Relaxed structures from a DFT study of C at the asymmetric 52.2° grain boundary (3 -4 0)/(2 -11 10) (Σ75) in bcc Mo

They can include metastable forms and reference structures, such as a clean host or a free molecule. Learned potentials proposed many of the starting structures, and made any amorphous part.

A form of the boundary (C8Mo294), relaxed in r2SCAN:
302
Lattice="9.4523 0 -0.0003 -3.1508 15.7539 -0.0064 2.8843 -1.122 31.4696" pbc="T T T"
Mo -1.575 7.877 0
Mo 1.575 7.872 0.005
Mo 4.726 7.869 -0.005
Mo 0.031 5.672 0.308
Mo 3.181 5.677 0.301
Mo 6.328 5.673 0.308
Mo 1.617 3.463 0.612
Mo 4.766 3.467 0.611
Mo 7.915 3.462 0.614
Mo 3.168 1.25 0.924
Mo 0.012 1.25 0.935
Mo 6.311 1.256 0.932
Mo -1.599 14.807 1.272
Mo 1.548 14.811 1.282
Mo 4.697 14.809 1.276
Mo -0.047 12.621 1.591
Mo 3.103 12.617 1.599
Mo 6.257 12.621 1.59
Mo -1.622 10.4 1.889
Mo 1.534 10.403 1.902
Mo 4.684 10.412 1.895
Mo 0.005 8.18 2.194
Mo 3.153 8.174 2.219
Mo 6.289 8.178 2.213
Mo 1.619 5.969 2.536
Mo 4.765 5.991 2.53
Mo 7.921 5.978 2.522
Mo 0.063 3.795 2.802
Mo 3.212 3.811 2.792
Mo 6.367 3.816 2.809
Mo 1.618 1.558 3.085
Mo 4.769 1.569 3.095
Mo 7.914 1.552 3.106
Mo -0.046 15.109 3.535
Mo 3.08 15.113 3.546
Mo 6.246 15.109 3.5
Mo -1.662 12.945 3.792
Mo 1.465 12.966 3.821
Mo 4.638 12.976 3.815
Mo -0.086 10.736 4.054
Mo 3.071 10.703 4.066
Mo 6.211 10.75 4.064
Mo 7.854 8.463 4.345
Mo 1.608 8.442 4.39
Mo 4.711 8.488 4.407
Mo 0.094 6.23 4.786
Mo 3.237 6.276 4.827
Mo 6.399 6.26 4.823
Mo 1.714 4.076 5.023
Mo 4.867 4.135 5.013
Mo 8.032 4.103 5.015
Mo 0.138 1.873 5.163
Mo 3.279 1.911 5.16
Mo 6.412 1.907 5.175
Mo -1.732 15.383 5.749
Mo 2.895 13.097 6.015
Mo 4.419 15.367 5.998
Mo 6.106 13.303 6.108
Mo 1.385 10.981 6.209
Mo 4.569 11.077 6.21
Mo 7.699 11.066 6.209
Mo -0.227 13.21 6.154
Mo -0.083 8.758 6.323
Mo 1.25 15.479 6.435
Mo 6.285 8.793 6.453
Mo 3.163 8.816 6.614
Mo 8.246 1.887 7.237
Mo 8.044 6.563 7.241
Mo 4.835 6.784 7.213
Mo 2.012 1.84 7.275
Mo 5.098 2.078 7.293
Mo 0.284 4.115 7.269
Mo 3.484 4.248 7.259
Mo 6.61 4.283 7.272
Mo 1.751 6.334 7.25
C 3.004 14.674 7.413
C 5.061 5.094 8.448
Mo 1.15 8.861 8.411
Mo 7.886 9.468 8.448
C 6.699 7.603 8.512
Mo 5.24 10.187 8.484
Mo 2.683 11.099 8.467
Mo -0.024 11.677 8.538
Mo 6.824 12.371 8.526
Mo 4.251 13.254 8.514
C 2.983 7.604 8.559
Mo -1.126 14.66 8.636
Mo 1.435 13.837 8.679
Mo 5.786 15.394 8.81
Mo 6.221 0.315 8.971
Mo 3.509 0.984 9.27
Mo 0.751 1.867 9.439
Mo 7.604 2.713 9.488
Mo 4.977 3.345 9.621
Mo 2.267 4 9.592
Mo 9.193 4.89 9.691
Mo 6.655 5.667 9.761
Mo 3.911 6.181 9.857
Mo 1.377 6.916 10.141
Mo 8.329 7.716 10.244
Mo 5.714 8.419 10.317
Mo 3.141 9.1 10.341
Mo 0.469 9.986 10.617
Mo 7.296 10.711 10.68
Mo 4.667 11.423 10.719
Mo 2.055 12.158 10.814
Mo -0.612 12.909 10.864
Mo 6.226 13.644 10.913
Mo 3.594 14.358 11.023
Mo 0.95 15.064 11.162
Mo 1.438 0.044 11.299
Mo 8.231 0.779 11.396
Mo 5.615 1.501 11.546
Mo 2.963 2.242 11.651
Mo 9.774 3.005 11.766
Mo 7.151 3.733 11.846
Mo 4.539 4.453 11.961
Mo 1.92 5.18 12.059
Mo 8.749 5.923 12.187
Mo 6.131 6.662 12.266
Mo 3.539 7.403 12.379
Mo 0.94 8.144 12.512
Mo 7.752 8.886 12.617
Mo 5.135 9.627 12.708
Mo 2.55 10.366 12.809
Mo -0.085 11.113 12.927
Mo 6.732 11.859 13.007
Mo 4.119 12.585 13.087
Mo 1.48 13.31 13.19
Mo -1.161 14.047 13.293
Mo 5.649 14.772 13.39
Mo 6.166 -0.252 13.508
Mo 3.528 0.471 13.627
Mo 10.338 1.203 13.728
Mo 7.71 1.942 13.84
Mo 5.079 2.673 13.949
Mo 2.455 3.406 14.05
Mo 9.277 4.147 14.16
Mo 6.656 4.883 14.27
Mo 4.037 5.617 14.372
Mo 1.43 6.354 14.478
Mo 8.263 7.094 14.581
Mo 5.643 7.833 14.696
Mo 3.037 8.57 14.799
Mo 0.414 9.311 14.905
Mo 7.244 10.056 15.009
Mo 4.628 10.789 15.106
Mo 2.007 11.525 15.211
Mo -0.625 12.263 15.316
Mo 6.196 12.998 15.419
Mo 3.562 13.726 15.523
Mo 0.93 14.455 15.626
Mo 7.743 15.186 15.728
Mo 8.255 0.164 15.843
Mo 5.623 0.893 15.947
Mo 2.989 1.621 16.05
Mo 9.81 2.356 16.153
Mo 7.178 3.094 16.258
Mo 4.557 3.83 16.363
Mo 1.941 4.563 16.46
Mo 8.771 5.307 16.565
Mo 6.147 6.049 16.67
Mo 3.542 6.786 16.773
Mo 0.922 7.525 16.888
Mo 7.754 8.265 16.992
Mo 5.148 9.001 17.098
Mo 2.529 9.736 17.2
Mo -0.092 10.472 17.31
Mo 6.73 11.213 17.42
Mo 4.106 11.946 17.52
Mo 1.475 12.676 17.629
Mo -1.153 13.416 17.741
Mo 5.656 14.148 17.842
Mo 3.019 14.871 17.961
Mo 3.536 -0.153 18.079
Mo 10.346 0.572 18.177
Mo 7.705 1.308 18.279
Mo 5.066 2.034 18.382
Mo 2.453 2.76 18.462
Mo 9.27 3.506 18.542
Mo 6.635 4.253 18.66
Mo 4.05 4.992 18.761
Mo 1.433 5.732 18.852
Mo 8.245 6.475 18.957
Mo 5.646 7.216 19.09
Mo 3.054 7.957 19.203
Mo 0.436 8.696 19.283
Mo 7.265 9.439 19.41
Mo 4.646 10.166 19.509
Mo 2.034 10.885 19.623
Mo -0.59 11.614 19.703
Mo 6.222 12.377 19.818
Mo 3.57 13.118 19.923
Mo 0.954 13.84 20.074
Mo 7.747 14.575 20.171
Mo 8.235 -0.445 20.308
Mo 5.59 0.261 20.447
Mo 2.959 0.975 20.556
Mo 9.797 1.709 20.605
Mo 7.13 2.461 20.655
Mo 4.517 3.196 20.751
Mo 1.889 3.908 20.789
Mo 8.715 4.633 20.852
Mo 6.044 5.518 21.128
Mo 3.471 6.199 21.153
Mo 0.856 6.902 21.225
Mo 7.808 7.703 21.328
Mo 5.274 8.438 21.612
Mo 2.529 8.952 21.708
Mo -0.008 9.729 21.778
Mo 4.208 11.273 21.848
Mo 6.917 10.618 21.877
Mo 1.581 11.906 21.981
Mo 8.434 12.752 22.03
Mo 5.676 13.635 22.199
Mo 2.964 14.304 22.498
Mo 3.398 -0.775 22.66
Mo 10.31 -0.042 22.833
Mo 7.749 0.782 22.79
Mo 2.361 2.248 22.943
Mo 9.209 2.942 22.932
C 6.202 7.015 22.91
Mo 4.934 1.365 22.955
Mo 6.502 3.52 23.002
Mo 3.944 4.432 22.986
Mo 1.298 5.151 23.022
C 2.486 7.016 22.958
C 4.124 9.525 23.021
Mo 8.034 5.758 23.058
C 6.181 -0.055 24.056
Mo 1.141 8.056 24.228
Mo 7.434 8.285 24.219
Mo 2.575 10.336 24.197
Mo 5.7 10.371 24.21
Mo 8.901 10.504 24.2
Mo 4.087 12.541 24.176
Mo 0.939 12.732 24.233
Mo 7.173 12.779 24.194
Mo 4.35 7.835 24.257
Mo 6.022 5.803 24.855
Mo 7.935 -0.86 25.034
Mo 2.9 5.826 25.017
Mo 9.268 5.861 25.146
Mo 9.412 1.409 25.315
Mo 4.616 3.541 25.259
Mo 1.486 3.553 25.26
Mo 7.8 3.638 25.26
Mo 3.079 1.315 25.361
Mo 4.766 -0.748 25.471
Mo 6.29 1.522 25.454
Mo 10.916 -0.764 25.72
Mo 2.773 12.712 26.294
Mo 5.906 12.707 26.309
Mo 9.047 12.746 26.306
Mo 7.471 10.543 26.446
Mo 1.152 10.516 26.454
Mo 4.318 10.484 26.456
Mo 5.948 8.343 26.642
Mo 2.786 8.359 26.646
Mo 9.091 8.389 26.683
Mo 4.474 6.131 27.062
Mo 1.331 6.156 27.124
Mo 7.577 6.177 27.08
Mo 2.974 3.869 27.405
Mo 6.114 3.916 27.403
Mo 9.271 3.883 27.416
Mo 7.72 1.653 27.648
Mo 4.547 1.643 27.654
Mo 10.846 1.674 27.677
Mo 6.105 -0.495 27.923
Mo 9.231 -0.49 27.934
Mo 2.939 -0.491 27.969
Mo 4.416 13.05 28.374
Mo 1.271 13.066 28.363
Mo 7.567 13.061 28.384
Mo 2.818 10.803 28.66
Mo 5.972 10.808 28.677
Mo 9.122 10.824 28.668
Mo 1.264 8.641 28.947
Mo 4.42 8.628 28.939
Mo 7.566 8.649 28.933
Mo 2.896 6.441 29.257
Mo 6.031 6.444 29.25
Mo 9.179 6.439 29.275
Mo 4.501 4.207 29.574
Mo 7.651 4.216 29.567
Mo 10.807 4.218 29.58
Mo 2.928 1.998 29.88
Mo 6.082 2.002 29.87
Mo 9.231 1.998 29.878
Mo 4.488 -0.19 30.193
Mo 7.636 -0.192 30.187
Mo 10.784 -0.188 30.197
Mo 2.873 13.363 30.537
Mo 6.017 13.369 30.545
Mo 9.173 13.368 30.535
Mo 1.27 11.157 30.856
Mo 4.419 11.152 30.859
Mo 7.568 11.156 30.857
Mo 2.857 8.946 31.161
Mo 6.003 8.942 31.168
Mo 9.154 8.946 31.161

A form of the boundary (C8Mo294), relaxed in r2SCAN:
302
Lattice="9.4523 0 -0.0075 -3.1508 15.7539 -0.0072 2.8459 -1.0117 31.4849" pbc="T T T"
Mo -1.575 7.877 0
Mo 1.576 7.871 0.007
Mo 4.701 7.863 -0.006
Mo 0.03 5.673 0.31
Mo 3.181 5.683 0.299
Mo 6.329 5.678 0.309
Mo 1.614 3.467 0.613
Mo 4.765 3.467 0.612
Mo 7.921 3.465 0.613
Mo 0.013 1.25 0.935
Mo 3.164 1.251 0.923
Mo 6.311 1.256 0.93
Mo -1.602 14.809 1.271
Mo 1.547 14.802 1.273
Mo 4.696 14.81 1.275
Mo -0.048 12.618 1.586
Mo 3.103 12.616 1.6
Mo 6.255 12.623 1.582
Mo -1.621 10.402 1.884
Mo 1.535 10.401 1.901
Mo 4.683 10.415 1.892
Mo 0.008 8.182 2.204
Mo 3.155 8.171 2.235
Mo 6.293 8.181 2.213
Mo 4.77 5.991 2.54
Mo 7.929 5.99 2.526
Mo 1.626 5.978 2.551
Mo 0.066 3.801 2.809
Mo 3.203 3.812 2.782
Mo 6.387 3.81 2.787
Mo 4.758 1.529 3.084
Mo 1.611 1.565 3.087
Mo 7.912 1.554 3.112
Mo -0.049 15.102 3.526
Mo 3.079 15.112 3.543
Mo 6.246 15.114 3.5
Mo -1.662 12.952 3.793
Mo 1.464 12.969 3.818
Mo 4.636 12.983 3.815
Mo -0.089 10.746 4.053
Mo 3.063 10.714 4.074
Mo 6.208 10.777 4.057
Mo 7.856 8.481 4.345
Mo 1.614 8.455 4.405
Mo 4.717 8.539 4.39
Mo 0.104 6.244 4.803
Mo 4.865 3.97 4.885
Mo 3.302 6.293 4.92
Mo 6.368 6.264 4.86
Mo 1.724 4.095 5.044
Mo 8.026 4.119 5.032
Mo 0.13 1.888 5.178
Mo 3.251 1.881 5.161
Mo 6.418 1.886 5.189
Mo -1.744 15.406 5.753
Mo 2.884 13.123 6.02
Mo 4.418 15.379 6
Mo 6.101 13.33 6.117
Mo 1.375 11.002 6.212
Mo 4.558 11.112 6.22
Mo 7.689 11.087 6.213
Mo -0.227 13.239 6.151
C 4.923 5.518 6.279
Mo -0.091 8.782 6.318
Mo 6.288 8.828 6.431
Mo 1.223 15.511 6.465
Mo 3.162 8.843 6.657
Mo 8.216 1.938 7.242
Mo 3.463 4.285 7.238
Mo 2.002 1.868 7.284
Mo 5.107 2.184 7.328
Mo 0.257 4.149 7.279
Mo 6.575 4.429 7.272
Mo 1.708 6.362 7.311
Mo 8.09 6.615 7.312
C 2.993 14.709 7.418
Mo 4.845 7.002 7.643
Mo 1.094 8.921 8.424
C 6.693 7.689 8.54
Mo 7.871 9.536 8.457
Mo 5.218 10.204 8.478
Mo 2.659 11.138 8.481
Mo -0.041 11.739 8.547
Mo 6.801 12.418 8.536
Mo 4.226 13.289 8.529
C 2.89 7.689 8.609
Mo -1.14 14.713 8.645
Mo 1.421 13.888 8.692
Mo 5.763 15.452 8.812
Mo 6.209 0.365 8.967
Mo 3.488 1.04 9.273
Mo 0.724 1.94 9.437
Mo 7.562 2.78 9.486
Mo 4.952 3.407 9.62
Mo 2.291 4.083 9.613
Mo 9.157 4.945 9.693
Mo 6.54 5.69 9.757
Mo 3.877 6.235 9.918
Mo 1.351 6.977 10.167
Mo 8.279 7.762 10.256
Mo 5.674 8.486 10.341
Mo 3.1 9.165 10.379
Mo 0.441 10.038 10.635
Mo 7.271 10.764 10.693
Mo 4.645 11.469 10.727
Mo 2.033 12.214 10.824
Mo -0.636 12.965 10.873
Mo 6.203 13.696 10.917
Mo 3.571 14.413 11.028
Mo 0.923 15.12 11.165
Mo 1.41 0.1 11.297
Mo 8.202 0.835 11.392
Mo 5.581 1.571 11.528
Mo 2.928 2.293 11.66
Mo 9.74 3.057 11.766
Mo 7.124 3.79 11.85
Mo 4.506 4.501 11.96
Mo 1.872 5.228 12.078
Mo 8.705 5.976 12.189
Mo 6.099 6.703 12.276
Mo 3.509 7.453 12.404
Mo 0.906 8.194 12.529
Mo 7.725 8.941 12.631
Mo 5.111 9.683 12.73
Mo 2.525 10.418 12.819
Mo -0.112 11.169 12.94
Mo 6.707 11.915 13.018
Mo 4.093 12.639 13.096
Mo 1.454 13.364 13.198
Mo -1.189 14.103 13.299
Mo 5.621 14.825 13.394
Mo 6.135 -0.201 13.513
Mo 3.502 0.525 13.63
Mo 10.304 1.255 13.732
Mo 7.673 1.99 13.841
Mo 5.046 2.723 13.949
Mo 2.419 3.454 14.06
Mo 9.241 4.195 14.166
Mo 6.622 4.931 14.277
Mo 4.006 5.666 14.375
Mo 1.395 6.403 14.487
Mo 8.23 7.144 14.59
Mo 5.615 7.885 14.704
Mo 3.007 8.624 14.81
Mo 0.387 9.367 14.916
Mo 7.217 10.11 15.022
Mo 4.598 10.845 15.117
Mo 1.981 11.581 15.223
Mo -0.651 12.319 15.328
Mo 6.167 13.052 15.43
Mo 3.534 13.781 15.531
Mo 0.9 14.507 15.637
Mo 7.712 15.238 15.729
Mo 8.223 0.216 15.849
Mo 5.589 0.941 15.956
Mo 2.956 1.671 16.056
Mo 9.774 2.404 16.159
Mo 7.142 3.142 16.264
Mo 4.525 3.878 16.37
Mo 1.906 4.613 16.465
Mo 8.736 5.356 16.571
Mo 6.115 6.099 16.676
Mo 3.508 6.838 16.783
Mo 0.893 7.579 16.896
Mo 7.728 8.32 16.999
Mo 5.116 9.056 17.112
Mo 2.5 9.792 17.21
Mo -0.118 10.528 17.32
Mo 6.704 11.269 17.426
Mo 4.077 12 17.538
Mo 1.45 12.732 17.646
Mo -1.182 13.468 17.754
Mo 5.621 14.198 17.857
Mo 2.987 14.924 17.973
Mo 3.502 -0.102 18.092
Mo 10.311 0.62 18.188
Mo 7.668 1.358 18.288
Mo 5.029 2.084 18.39
Mo 2.415 2.808 18.468
Mo 9.234 3.553 18.547
Mo 6.598 4.304 18.667
Mo 4.011 5.04 18.756
Mo 1.398 5.782 18.855
Mo 8.217 6.529 18.957
Mo 5.613 7.27 19.083
Mo 3.024 8.02 19.21
Mo 0.418 8.747 19.298
Mo 7.25 9.495 19.409
Mo 4.616 10.222 19.526
Mo 1.998 10.933 19.636
Mo -0.617 11.666 19.721
Mo 6.194 12.43 19.827
Mo 3.542 13.152 19.959
Mo 0.92 13.887 20.095
Mo 7.712 14.623 20.189
Mo 8.199 -0.397 20.322
Mo 5.552 0.309 20.458
Mo 2.92 1.027 20.569
Mo 9.758 1.758 20.613
Mo 7.089 2.508 20.662
Mo 4.477 3.254 20.76
Mo 1.852 3.959 20.794
Mo 8.682 4.685 20.852
Mo 6.022 5.558 21.107
Mo 3.448 6.237 21.145
Mo 0.844 6.961 21.23
Mo 7.771 7.746 21.32
Mo 5.246 8.488 21.569
Mo 2.582 9.033 21.729
Mo -0.035 9.778 21.793
Mo 6.831 10.64 21.873
Mo 4.171 11.316 21.866
Mo 1.561 11.942 22.001
Mo 8.399 12.782 22.05
Mo 5.634 13.683 22.213
Mo 2.914 14.357 22.519
Mo 3.36 -0.729 22.675
Mo 10.263 0.009 22.842
Mo 7.702 0.834 22.794
Mo 9.164 2.984 22.94
C 2.43 7.034 22.947
C 6.233 7.033 22.877
Mo 4.896 1.434 22.957
Mo 2.322 2.305 22.95
Mo 6.464 3.585 23.006
Mo 3.905 4.519 23.008
Mo 1.252 5.187 23.03
Mo 8.029 5.801 23.062
Mo 4.278 7.721 23.844
C 6.13 0.014 24.069
Mo 1.033 8.108 24.174
Mo 7.415 8.361 24.176
Mo 2.547 10.293 24.215
Mo 5.66 10.438 24.249
Mo 8.866 10.574 24.208
Mo 4.015 12.539 24.159
Mo 0.906 12.785 24.245
Mo 7.12 12.854 24.202
Mo 5.961 5.88 24.83
Mo 7.9 -0.788 25.022
Mo 2.835 5.895 25.056
Mo 9.214 5.941 25.169
C 4.199 9.204 25.207
Mo 9.349 1.484 25.336
Mo 1.433 3.636 25.274
Mo 4.565 3.611 25.266
Mo 7.748 3.721 25.275
Mo 3.021 1.393 25.37
Mo 4.705 -0.657 25.486
Mo 6.239 1.599 25.466
Mo 10.867 -0.683 25.734
Mo 2.704 12.837 26.298
Mo 5.872 12.841 26.325
Mo 8.993 12.835 26.308
Mo 7.398 10.628 26.442
Mo 1.097 10.603 26.454
Mo 5.82 8.43 26.567
Mo 2.755 8.459 26.626
Mo 4.257 10.752 26.602
Mo 9.019 8.479 26.683
Mo 1.267 6.242 27.142
Mo 4.406 6.184 27.097
Mo 7.509 6.268 27.082
Mo 2.914 3.945 27.429
Mo 6.059 4.009 27.413
Mo 9.212 3.976 27.434
Mo 4.487 1.74 27.672
Mo 7.659 1.753 27.668
Mo 10.785 1.771 27.694
Mo 6.044 -0.39 27.944
Mo 2.877 -0.391 27.987
Mo 9.172 -0.379 27.96
Mo 1.211 13.169 28.375
Mo 4.364 13.194 28.402
Mo 7.512 13.158 28.4
Mo 2.735 10.913 28.7
Mo 5.92 10.911 28.704
Mo 9.056 10.922 28.678
Mo 4.352 8.732 28.946
Mo 7.497 8.744 28.936
Mo 1.194 8.733 28.96
Mo 2.83 6.541 29.273
Mo 9.115 6.54 29.283
Mo 5.967 6.551 29.251
Mo 4.439 4.308 29.595
Mo 7.588 4.322 29.585
Mo 10.743 4.32 29.603
Mo 2.868 2.1 29.905
Mo 6.019 2.107 29.887
Mo 9.171 2.105 29.9
Mo 4.427 -0.087 30.212
Mo 7.576 -0.079 30.214
Mo 10.724 -0.087 30.215
Mo 2.812 13.467 30.556
Mo 5.958 13.471 30.564
Mo 9.109 13.473 30.551
Mo 1.201 11.257 30.873
Mo 4.358 11.255 30.874
Mo 7.508 11.256 30.874
Mo 2.794 9.044 31.177
Mo 5.942 9.04 31.187
Mo 9.092 9.05 31.176

A form of the boundary (C8Mo294), relaxed in r2SCAN:
302
Lattice="9.4523 0 -0.0007 -3.1508 15.7539 -0.0074 2.8413 -0.9354 31.4412" pbc="T T T"
Mo -1.575 7.877 0
Mo 1.575 7.873 0.002
Mo 4.724 7.866 -0.002
Mo 0.021 5.671 0.317
Mo 3.173 5.675 0.313
Mo 6.32 5.672 0.317
Mo 1.605 3.464 0.63
Mo 4.756 3.466 0.628
Mo 7.905 3.461 0.633
Mo 3.165 1.249 0.94
Mo 0.01 1.253 0.939
Mo 6.314 1.257 0.946
Mo -1.595 14.807 1.265
Mo 1.56 14.81 1.267
Mo 4.708 14.811 1.267
Mo -0.036 12.617 1.571
Mo 3.116 12.614 1.583
Mo 6.267 12.623 1.579
Mo -1.616 10.405 1.878
Mo 1.542 10.395 1.886
Mo 4.691 10.414 1.888
Mo 0 8.18 2.192
Mo 3.15 8.176 2.216
Mo 6.287 8.18 2.205
Mo 1.605 5.978 2.533
Mo 4.753 5.987 2.539
Mo 7.906 5.984 2.527
Mo 0.045 3.793 2.825
Mo 3.198 3.806 2.826
Mo 6.345 3.813 2.831
Mo 1.615 1.566 3.116
Mo 4.762 1.563 3.126
Mo 7.903 1.553 3.147
Mo -0.026 15.1 3.496
Mo 3.128 15.106 3.508
Mo 6.273 15.122 3.505
Mo 1.501 12.937 3.776
Mo -1.642 12.951 3.786
Mo 4.668 12.982 3.803
Mo -0.073 10.739 4.04
Mo 3.086 10.703 4.053
Mo 6.221 10.746 4.053
Mo 7.837 8.476 4.345
Mo 1.602 8.45 4.388
Mo 4.705 8.485 4.409
Mo 0.072 6.25 4.778
Mo 3.217 6.296 4.826
Mo 6.369 6.283 4.811
Mo 1.677 4.128 5.039
Mo 7.984 4.134 5.044
Mo 4.838 4.152 5.058
Mo 0.11 1.879 5.206
Mo 3.25 1.913 5.206
Mo 6.374 1.916 5.217
Mo -1.583 15.402 5.778
Mo 1.495 15.382 5.804
Mo 2.95 13.099 5.995
Mo 4.494 15.395 6.031
Mo -0.188 13.168 6.112
Mo 6.159 13.338 6.096
Mo 1.4 10.987 6.188
Mo 4.578 11.079 6.183
Mo 7.694 11.081 6.207
Mo -0.1 8.774 6.312
Mo 6.252 8.787 6.471
Mo 3.174 8.821 6.637
C 3.244 0.55 7.088
Mo 8.166 1.987 7.255
Mo 1.83 2.084 7.308
Mo 4.972 2.082 7.333
Mo 0.211 4.253 7.28
Mo 3.435 4.299 7.271
Mo 6.57 4.341 7.282
Mo 1.78 6.407 7.26
Mo 8.04 6.58 7.254
Mo 4.917 6.662 7.271
C 2.968 14.762 7.355
Mo 1.118 8.935 8.401
Mo 7.868 9.515 8.429
Mo 2.68 11.179 8.439
C 6.654 7.62 8.504
Mo 5.235 10.287 8.475
Mo -0.023 11.762 8.519
Mo 6.84 12.444 8.522
Mo 4.269 13.33 8.469
C 2.973 7.706 8.572
Mo 1.451 13.944 8.625
Mo -1.132 14.786 8.601
Mo 5.786 15.476 8.791
Mo 6.26 0.378 8.978
Mo 3.47 1.143 9.284
Mo 0.69 2.003 9.494
Mo 7.564 2.813 9.505
Mo 4.961 3.429 9.611
Mo 2.286 4.125 9.604
Mo 9.141 4.981 9.711
Mo 6.505 5.72 9.702
Mo 3.897 6.275 9.843
Mo 1.363 7.008 10.13
Mo 8.284 7.774 10.222
Mo 5.689 8.517 10.297
Mo 3.123 9.203 10.325
Mo 0.452 10.074 10.592
Mo 7.283 10.789 10.662
Mo 4.654 11.518 10.704
Mo 2.047 12.272 10.771
Mo -0.617 13 10.844
Mo 6.218 13.733 10.896
Mo 3.58 14.458 11.002
Mo 0.929 15.162 11.132
Mo 1.423 0.136 11.291
Mo 8.201 0.864 11.403
Mo 5.579 1.61 11.523
Mo 2.931 2.34 11.667
Mo 9.742 3.104 11.786
Mo 7.122 3.827 11.851
Mo 4.508 4.551 11.937
Mo 1.89 5.279 12.058
Mo 8.711 6.018 12.174
Mo 6.107 6.747 12.241
Mo 3.519 7.492 12.359
Mo 0.916 8.235 12.493
Mo 7.734 8.978 12.599
Mo 5.115 9.717 12.686
Mo 2.53 10.454 12.787
Mo -0.097 11.207 12.9
Mo 6.719 11.952 12.986
Mo 4.099 12.674 13.063
Mo 1.466 13.402 13.169
Mo -1.175 14.138 13.27
Mo 5.628 14.861 13.374
Mo 6.139 -0.163 13.494
Mo 3.509 0.563 13.615
Mo 10.311 1.294 13.728
Mo 7.676 2.03 13.837
Mo 5.052 2.767 13.94
Mo 2.43 3.499 14.051
Mo 9.249 4.239 14.159
Mo 6.625 4.976 14.26
Mo 4.017 5.709 14.356
Mo 1.408 6.448 14.464
Mo 8.239 7.187 14.567
Mo 5.62 7.926 14.676
Mo 3.016 8.663 14.778
Mo 0.395 9.404 14.887
Mo 7.225 10.146 14.985
Mo 4.607 10.884 15.083
Mo 1.989 11.618 15.187
Mo -0.642 12.355 15.292
Mo 6.177 13.089 15.397
Mo 3.543 13.82 15.503
Mo 0.909 14.547 15.61
Mo 7.721 15.279 15.712
Mo 8.231 0.256 15.831
Mo 5.597 0.983 15.938
Mo 2.963 1.714 16.044
Mo 9.782 2.448 16.149
Mo 7.151 3.185 16.253
Mo 4.534 3.919 16.358
Mo 1.915 4.657 16.456
Mo 8.745 5.399 16.554
Mo 6.125 6.14 16.663
Mo 3.52 6.877 16.765
Mo 0.901 7.617 16.874
Mo 7.733 8.356 16.977
Mo 5.124 9.094 17.085
Mo 2.515 9.827 17.181
Mo -0.109 10.565 17.282
Mo 6.71 11.304 17.39
Mo 4.088 12.036 17.501
Mo 1.464 12.773 17.604
Mo -1.171 13.51 17.713
Mo 5.632 14.24 17.826
Mo 3.002 14.966 17.946
Mo 3.512 -0.058 18.067
Mo 10.315 0.665 18.171
Mo 7.674 1.401 18.272
Mo 5.041 2.129 18.378
Mo 2.421 2.851 18.455
Mo 9.237 3.596 18.541
Mo 6.61 4.349 18.654
Mo 4.025 5.086 18.755
Mo 1.406 5.825 18.842
Mo 8.225 6.568 18.948
Mo 5.621 7.311 19.082
Mo 3.033 8.056 19.2
Mo 0.429 8.785 19.267
Mo 7.25 9.524 19.383
Mo 4.632 10.252 19.504
Mo 2.019 10.976 19.59
Mo -0.601 11.699 19.655
Mo 6.209 12.464 19.774
Mo 3.562 13.194 19.918
Mo 0.939 13.94 20.038
Mo 7.717 14.667 20.15
Mo 8.211 -0.359 20.309
Mo 5.56 0.346 20.439
Mo 2.922 1.07 20.545
Mo 9.758 1.803 20.597
Mo 7.093 2.531 20.67
Mo 4.486 3.285 20.737
Mo 1.857 4.014 20.779
Mo 8.688 4.729 20.848
Mo 6.017 5.6 21.116
Mo 3.452 6.287 21.144
Mo 0.856 7.029 21.219
Mo 7.777 7.795 21.311
Mo 5.243 8.528 21.598
Mo 2.635 9.084 21.739
Mo -0.001 9.823 21.73
Mo 6.854 10.678 21.837
Mo 4.18 11.374 21.83
Mo 1.576 11.99 21.936
Mo 8.45 12.8 21.947
Mo 5.67 13.66 22.157
Mo 2.88 14.425 22.463
Mo 3.355 -0.673 22.65
Mo 10.272 0.017 22.84
Mo 7.69 0.859 22.816
Mo 2.3 2.359 22.919
Mo 9.164 3.041 22.922
C 6.167 7.098 22.869
C 2.486 7.183 22.937
Mo 4.871 1.473 22.972
Mo 6.461 3.624 23.002
Mo 3.905 4.516 22.966
Mo 1.272 5.289 23.012
Mo 8.022 5.869 23.04
C 6.172 0.041 24.086
Mo 4.168 12.721 24.108
Mo 7.31 12.719 24.133
Mo 4.223 8.142 24.17
Mo 1.1 8.223 24.187
Mo 7.36 8.397 24.181
Mo 2.57 10.462 24.159
Mo 5.705 10.504 24.17
Mo 8.93 10.55 24.161
Mo 0.974 12.817 24.186
C 5.897 14.253 24.353
Mo 5.966 5.982 24.804
Mo 2.888 6.016 24.97
Mo 9.24 6.029 25.129
Mo 1.446 3.722 25.234
Mo 2.982 1.465 25.345
Mo 9.328 1.635 25.329
Mo 4.562 3.724 25.258
Mo 7.74 3.816 25.253
Mo 4.646 -0.592 25.41
Mo 6.191 1.704 25.446
Mo 7.646 -0.579 25.637
Mo 10.723 -0.598 25.663
Mo 2.766 12.887 26.224
Mo 5.89 12.89 26.235
Mo 9.03 12.924 26.235
Mo 1.156 10.669 26.397
Mo 4.302 10.651 26.383
Mo 7.463 10.675 26.402
Mo 2.771 8.52 26.63
Mo 5.923 8.507 26.615
Mo 9.069 8.553 26.663
Mo 4.435 6.318 27.032
Mo 1.303 6.327 27.095
Mo 7.538 6.353 27.053
Mo 2.92 4.058 27.388
Mo 6.054 4.1 27.388
Mo 9.214 4.064 27.4
Mo 4.472 1.821 27.638
Mo 7.639 1.866 27.665
Mo 10.782 1.852 27.655
Mo 2.868 -0.319 27.935
Mo 6.012 -0.303 27.933
Mo 9.167 -0.297 27.945
Mo 4.378 13.24 28.315
Mo 7.525 13.238 28.325
Mo 1.237 13.25 28.294
Mo 2.795 10.99 28.61
Mo 5.942 10.998 28.615
Mo 9.096 11.01 28.616
Mo 1.234 8.819 28.914
Mo 4.387 8.816 28.902
Mo 7.535 8.825 28.908
Mo 2.853 6.623 29.236
Mo 5.99 6.628 29.225
Mo 9.14 6.623 29.249
Mo 4.449 4.39 29.553
Mo 7.599 4.408 29.555
Mo 10.757 4.399 29.563
Mo 2.873 2.18 29.862
Mo 6.024 2.189 29.858
Mo 9.177 2.187 29.87
Mo 4.432 -0.008 30.174
Mo 7.58 -0.007 30.174
Mo 10.735 -0.004 30.176
Mo 2.827 13.546 30.495
Mo 5.976 13.554 30.501
Mo 9.131 13.55 30.502
Mo 1.235 11.342 30.808
Mo 4.385 11.337 30.813
Mo 7.535 11.339 30.811
Mo 2.821 9.131 31.124
Mo 5.967 9.128 31.128
Mo 9.119 9.133 31.124
